Relaxed surfaces of Hf4C3O (Cmmm)

Miller indices refer to the conventional cell with roughly a = 6.6 Å, b = 9.2 Å, c = 3.3 Å. A slab's termination, or an adsorbate's site, needn't be the most stable one. Unless it was free, the lattice is the bulk crystal's, which may come from another functional.

A (010) slab with CHf2O beyond the crystal's formula (C7Hf10O3), relaxed in r2SCAN:
20
Lattice="3.2603 0 0 0 6.5472 0 0 0 24.2121" pbc="T T F"
O 1.63 0 7.468
C 1.63 3.274 7.461
Hf 0 1.724 7.629
Hf 0 4.823 7.629
Hf 1.63 0 9.843
C 0 1.642 9.792
Hf 1.63 3.274 9.815
C 0 4.905 9.792
C 1.63 0 12.106
Hf 0 1.543 12.106
O 1.63 3.274 12.106
Hf 0 5.004 12.106
Hf 1.63 0 14.369
C 0 1.642 14.42
Hf 1.63 3.274 14.397
C 0 4.905 14.42
Hf 0 1.724 16.583
Hf 0 4.823 16.583
O 1.63 0 16.744
C 1.63 3.274 16.751

A (010) slab with C2Hf6O4 beyond the crystal's formula (C14Hf22O8), relaxed in r2SCAN:
44
Lattice="3.2603 0 0 0 13.0944 0 0 0 28.8182" pbc="T T F"
C 1.63 3.265 7.543
Hf 0 1.686 7.647
O 1.63 0.306 7.701
Hf 0 4.852 7.656
O 1.63 6.22 7.705
Hf 1.63 0.047 9.766
C 0 1.608 9.828
C 0 4.93 9.833
Hf 1.63 6.492 9.782
Hf 1.63 3.265 9.887
Hf 0 1.498 12.125
O 1.63 3.275 12.129
Hf 0 5.036 12.137
C 1.63 6.589 12.088
Hf 0 8.164 12.141
Hf 0 11.474 12.137
C 1.63 13.049 12.101
O 1.63 9.817 12.178
C 0 1.637 14.409
Hf 1.63 3.28 14.442
Hf 1.63 6.555 14.357
C 0 8.184 14.409
C 0 11.455 14.368
Hf 1.63 13.088 14.377
C 0 4.913 14.45
Hf 1.63 9.813 14.461
O 1.63 6.551 16.64
Hf 0 1.775 16.693
C 1.63 3.319 16.717
Hf 0 4.894 16.681
Hf 0 8.204 16.677
C 1.63 9.779 16.731
Hf 0 11.332 16.681
O 1.63 13.093 16.69
Hf 1.63 0.009 18.931
C 0 1.666 18.99
Hf 1.63 9.876 19.037
C 0 11.438 18.985
Hf 1.63 3.227 19.052
O 1.63 2.968 21.117
O 1.63 10.148 21.113
Hf 0 1.587 21.171
Hf 0 11.516 21.162
C 1.63 0.009 21.276

A (010) slab with Hf4O2 beyond the crystal's formula (C12Hf20O6), relaxed in r2SCAN:
38
Lattice="6.5205 0 0 3.2603 6.5472 0 0 0 24.2121" pbc="T T F"
C 1.633 3.254 7.437
C 4.888 3.254 7.437
O 4.887 6.535 7.435
O 8.154 6.535 7.435
Hf 3.26 1.721 7.635
Hf 6.521 1.703 7.637
Hf 3.26 4.795 7.635
Hf 6.521 4.833 7.625
C 6.521 1.627 9.795
Hf 4.92 3.298 9.815
Hf 8.121 3.298 9.815
C 3.26 4.914 9.812
C 6.521 4.884 9.805
Hf 4.864 6.498 9.828
Hf 8.177 6.498 9.828
Hf 3.26 4.967 12.01
C 1.63 0 12.106
C 4.89 0 12.106
Hf 6.521 1.533 12.099
O 4.897 3.274 12.106
O 8.144 3.274 12.106
Hf 6.521 5.014 12.114
Hf 3.26 1.581 12.203
Hf 1.657 0.049 14.384
Hf 4.864 0.049 14.384
C 3.26 1.634 14.4
C 6.521 1.663 14.407
Hf 4.92 3.249 14.397
Hf 8.121 3.249 14.397
C 6.521 4.92 14.417
Hf 6.521 1.714 16.587
Hf 3.26 1.752 16.577
Hf 3.26 4.827 16.577
Hf 6.521 4.845 16.575
O 1.634 0.012 16.777
O 4.887 0.012 16.777
C 4.888 3.294 16.775
C 8.153 3.294 16.775
